Relaxed surfaces of GaBO3 (R-3c)

Miller indices refer to the conventional cell with roughly a = 4.6 Å, c = 14.2 Å. A slab's termination, or an adsorbate's site, needn't be the most stable one. Unless it was free, the lattice is the bulk crystal's, which may come from another functional.

A (10-14) slab with H added as an adsorbate (12 B, 12 Ga, 1 H and 36 O atoms, net moment 1 μB), relaxed in r2SCAN with the first 36 atoms held:
61
Lattice="4.5722 7.0903 0 -4.5722 7.0903 0 0 0 20.8173" pbc="T T F"
O 0.793 1.41 5.719
O -0.793 4.955 5.719
O 0.793 8.5 5.719
O -0.793 12.045 5.719
O -1.324 2.328 6.385
B 0.078 2.316 6.406
O -3.248 5.873 6.385
B -0.078 5.861 6.406
O 1.324 5.873 6.385
O -1.324 9.418 6.385
B 0.078 9.406 6.406
B -0.078 12.951 6.406
Ga -2.208 4.131 6.605
Ga 2.364 4.131 6.605
Ga -2.364 7.676 6.605
Ga 2.208 7.676 6.605
O 0.726 3.256 7.248
O -0.726 6.801 7.248
O 3.846 6.801 7.248
O 0.726 10.346 7.248
O -1.585 4.401 8.414
O -2.988 7.947 8.414
O 1.585 7.947 8.414
O -1.585 11.492 8.414
Ga 0 0 9.159
O -0.919 1.773 9.159
Ga 0 3.545 9.159
B -2.281 5.318 9.159
O 0.919 5.318 9.159
B 2.291 5.318 9.159
Ga 0 7.09 9.159
B -2.291 8.863 9.159
O -0.919 8.863 9.159
B 2.281 8.863 9.159
Ga 0 10.635 9.159
O 0.919 12.408 9.159
O 1.585 2.684 9.928
O -1.578 6.206 9.93
O 2.976 6.241 9.898
O 1.594 9.782 9.905
O -3.869 7.366 11.041
O 0.696 7.401 11.024
O -0.675 10.959 10.994
O -0.706 3.737 11.207
Ga 2.266 6.469 11.681
Ga 2.177 10.051 11.711
Ga -2.225 6.517 11.752
Ga -2.261 10.11 11.774
O 1.258 4.863 11.914
O -1.335 8.25 11.93
B 0.052 8.307 11.89
B -0.062 11.877 11.863
O 1.327 11.861 11.944
B -0.125 4.789 11.961
O 3.187 8.184 12.016
B -0.058 0.712 12.118
O -0.812 12.773 12.535
O 0.768 9.22 12.583
O -0.85 5.669 12.664
O -3.862 7.93 13.261
H 0.206 0.925 14.074

A (10-14) slab with H added as an adsorbate (12 B, 12 Ga, 1 H and 36 O atoms, net moment 1 μB), relaxed in r2SCAN with the first 36 atoms held:
61
Lattice="4.5722 7.0903 0 -4.5722 7.0903 0 0 0 20.8173" pbc="T T F"
O 0.793 1.41 5.719
O -0.793 4.955 5.719
O 0.793 8.5 5.719
O -0.793 12.045 5.719
O -1.324 2.328 6.385
B 0.078 2.316 6.406
O -3.248 5.873 6.385
B -0.078 5.861 6.406
O 1.324 5.873 6.385
O -1.324 9.418 6.385
B 0.078 9.406 6.406
B -0.078 12.951 6.406
Ga -2.208 4.131 6.605
Ga 2.364 4.131 6.605
Ga -2.364 7.676 6.605
Ga 2.208 7.676 6.605
O 0.726 3.256 7.248
O -0.726 6.801 7.248
O 3.846 6.801 7.248
O 0.726 10.346 7.248
O -1.585 4.401 8.414
O -2.988 7.947 8.414
O 1.585 7.947 8.414
O -1.585 11.492 8.414
Ga 0 0 9.159
O -0.919 1.773 9.159
Ga 0 3.545 9.159
B -2.281 5.318 9.159
O 0.919 5.318 9.159
B 2.291 5.318 9.159
Ga 0 7.09 9.159
B -2.291 8.863 9.159
O -0.919 8.863 9.159
B 2.281 8.863 9.159
Ga 0 10.635 9.159
O 0.919 12.408 9.159
O 1.576 2.678 9.931
O -1.586 6.215 9.942
O 2.981 6.249 9.889
O 1.586 9.764 9.914
O -0.697 10.963 10.943
O -0.743 3.813 11.076
O -3.842 7.327 11.096
O 0.72 7.369 11.055
Ga -2.309 6.321 11.737
Ga 2.383 6.495 11.688
Ga 2.212 10.001 11.711
B 0.062 1.175 11.926
B -0.163 4.776 11.929
O 1.224 4.892 11.904
O 3.227 8.259 11.901
Ga -2.473 10.28 11.866
B -0.105 11.813 11.86
B 0.165 8.216 11.994
O 1.296 11.762 11.966
O -1.223 8.008 12.235
O 0.82 9.167 12.649
O -0.815 12.708 12.575
O 0.731 2.066 12.65
O -0.916 5.556 12.701
H -1.559 8.618 12.928

A (10-14) slab (12 B, 12 Ga and 36 O atoms), relaxed in r2SCAN with the first 36 atoms held:
60
Lattice="4.5722 7.0903 0 -4.5722 7.0903 0 0 0 20.8173" pbc="T T F"
O 0.793 1.41 5.719
O -0.793 4.955 5.719
O 0.793 8.5 5.719
O -0.793 12.045 5.719
O -1.324 2.328 6.385
B 0.078 2.316 6.406
O -3.248 5.873 6.385
B -0.078 5.861 6.406
O 1.324 5.873 6.385
O -1.324 9.418 6.385
B 0.078 9.406 6.406
B -0.078 12.951 6.406
Ga -2.208 4.131 6.605
Ga 2.364 4.131 6.605
Ga -2.364 7.676 6.605
Ga 2.208 7.676 6.605
O 0.726 3.256 7.248
O -0.726 6.801 7.248
O 3.846 6.801 7.248
O 0.726 10.346 7.248
O -1.585 4.401 8.414
O -2.988 7.947 8.414
O 1.585 7.947 8.414
O -1.585 11.492 8.414
Ga 0 0 9.159
O -0.919 1.773 9.159
Ga 0 3.545 9.159
B -2.281 5.318 9.159
O 0.919 5.318 9.159
B 2.291 5.318 9.159
Ga 0 7.09 9.159
B -2.291 8.863 9.159
O -0.919 8.863 9.159
B 2.281 8.863 9.159
Ga 0 10.635 9.159
O 0.919 12.408 9.159
O 1.585 2.689 9.903
O -1.585 6.234 9.903
O 2.987 6.234 9.904
O 1.585 9.779 9.903
O -0.726 3.835 11.069
O -3.847 7.38 11.069
O 0.726 7.379 11.069
O -0.726 10.925 11.07
Ga -2.208 6.502 11.713
Ga 2.364 6.503 11.713
Ga -2.364 10.048 11.713
Ga 2.209 10.048 11.712
B 0.077 1.229 11.911
B -0.077 4.774 11.911
O 1.324 4.762 11.933
O -1.324 8.307 11.932
B 0.078 8.319 11.911
O 3.248 8.307 11.932
B -0.078 11.864 11.912
O 1.324 11.852 11.932
O 0.793 2.136 12.599
O -0.793 5.68 12.599
O 0.793 9.226 12.598
O -0.793 12.771 12.599

A (10-14) slab with H added as an adsorbate (12 B, 12 Ga, 1 H and 36 O atoms, net moment 1 μB), relaxed in HSE06+D4 with the first 36 atoms held:
61
Lattice="4.5722 7.0903 0 -4.5722 7.0903 0 0 0 20.8173" pbc="T T F"
O 0.793 1.41 5.719
O -0.793 4.955 5.719
O 0.793 8.5 5.719
O -0.793 12.045 5.719
O -1.324 2.328 6.385
B 0.078 2.316 6.406
O -3.248 5.873 6.385
B -0.078 5.861 6.406
O 1.324 5.873 6.385
O -1.324 9.418 6.385
B 0.078 9.406 6.406
B -0.078 12.951 6.406
Ga -2.208 4.131 6.605
Ga 2.364 4.131 6.605
Ga -2.364 7.676 6.605
Ga 2.208 7.676 6.605
O 0.726 3.256 7.248
O -0.726 6.801 7.248
O 3.846 6.801 7.248
O 0.726 10.346 7.248
O -1.585 4.401 8.414
O -2.988 7.947 8.414
O 1.585 7.947 8.414
O -1.585 11.492 8.414
Ga 0 0 9.159
O -0.919 1.773 9.159
Ga 0 3.545 9.159
B -2.281 5.318 9.159
O 0.919 5.318 9.159
B 2.291 5.318 9.159
Ga 0 7.09 9.159
B -2.291 8.863 9.159
O -0.919 8.863 9.159
B 2.281 8.863 9.159
Ga 0 10.635 9.159
O 0.919 12.408 9.159
O 1.586 2.683 9.919
O -1.578 6.207 9.919
O 2.976 6.241 9.886
O 1.594 9.783 9.894
O -3.868 7.365 11.028
O 0.696 7.4 11.011
O -0.672 10.964 10.983
O -0.706 3.737 11.193
Ga -2.223 6.519 11.729
Ga 2.264 6.467 11.659
Ga 2.177 10.055 11.689
Ga -2.257 10.11 11.757
B -0.057 11.884 11.839
B -0.124 4.788 11.939
O 1.255 4.863 11.896
O -1.329 8.249 11.912
B 0.053 8.307 11.87
O 1.327 11.863 11.92
O 3.185 8.179 11.986
B -0.066 0.705 12.096
O -0.806 12.782 12.504
O -0.853 5.665 12.637
O 0.773 9.218 12.555
O -3.876 7.947 13.236
H 0.192 0.95 14.043
